Relaxed point defects in CdS (F-43m)

Each is one defect in a periodic cell, named by the atoms that it adds and removes. Nearby atoms may have rearranged, and its site needn't be the most stable one. Unless it was free, the lattice is the bulk crystal's, which may come from another functional.

One interstitial O atom (Cd32OS32), relaxed in r2SCAN with the lattice free:
65
Lattice="-0.0246 0.0415 -11.8038 11.7441 -0.0247 0.0248 11.7441 -11.7871 -11.7375" pbc="T T T"
S 13.221 -10.297 -22.049
Cd 20.518 -11.757 -20.602
Cd 17.611 -8.825 -20.594
S 10.249 -10.272 -19.147
S 16.152 -10.289 -19.108
Cd 8.794 -8.798 -17.664
Cd 14.69 -8.743 -17.718
Cd 5.867 -5.842 -17.661
Cd 17.622 -11.772 -17.644
Cd 23.449 -11.772 -17.637
S 13.158 -10.171 -16.291
S 19.08 -10.301 -16.16
S 16.152 -7.353 -16.172
S 10.249 -7.314 -16.189
S 13.221 -4.412 -16.165
Cd 14.738 -11.566 -14.895
Cd 20.513 -11.789 -14.672
Cd 11.705 -8.799 -14.714
Cd 17.622 -8.817 -14.69
Cd 14.677 -5.902 -14.684
Cd 8.774 -5.835 -14.729
Cd 5.772 -2.885 -14.692
S 7.305 -1.448 -13.251
S 10.26 -10.293 -13.243
S 16.148 -10.29 -13.225
S 7.386 -7.371 -13.248
S 13.201 -7.374 -13.219
S 16.229 -4.538 -13.205
S 10.266 -4.397 -13.241
O 2.697 -1.675 -13.024
Cd 11.716 -5.898 -11.777
Cd 8.784 -2.918 -11.781
Cd 5.772 -0.007 -11.814
Cd 11.713 -11.733 -11.714
Cd 20.548 -8.876 -11.721
Cd 14.673 -8.84 -11.74
Cd 5.946 -5.945 -11.738
Cd 3.17 -3.156 -11.543
S 19.063 -10.354 -10.281
S 10.284 -7.381 -10.281
S 16.157 -7.388 -10.256
S 7.375 -4.423 -10.276
S 13.17 -4.443 -10.256
S 10.266 -1.458 -10.302
S 4.485 -1.469 -10.186
Cd 11.756 -8.851 -8.805
Cd 8.836 -5.9 -8.799
Cd 14.691 -5.895 -8.804
Cd 5.946 -2.961 -8.755
Cd 11.716 -2.922 -8.801
Cd 2.933 0.009 -8.822
S 13.206 -7.346 -7.353
S 7.351 -7.364 -7.335
S 4.413 -4.419 -7.335
S 10.284 -4.418 -7.318
S 7.386 -1.451 -7.328
S 13.201 -1.48 -7.326
Cd 2.929 -2.935 -5.884
Cd 11.756 -5.894 -5.848
Cd 8.804 -2.953 -5.848
S 7.318 -4.393 -4.37
S 10.26 -1.456 -4.406
S 4.404 -1.45 -4.434
Cd 11.712 -2.985 -2.967
S 1.312 -1.162 -1.775
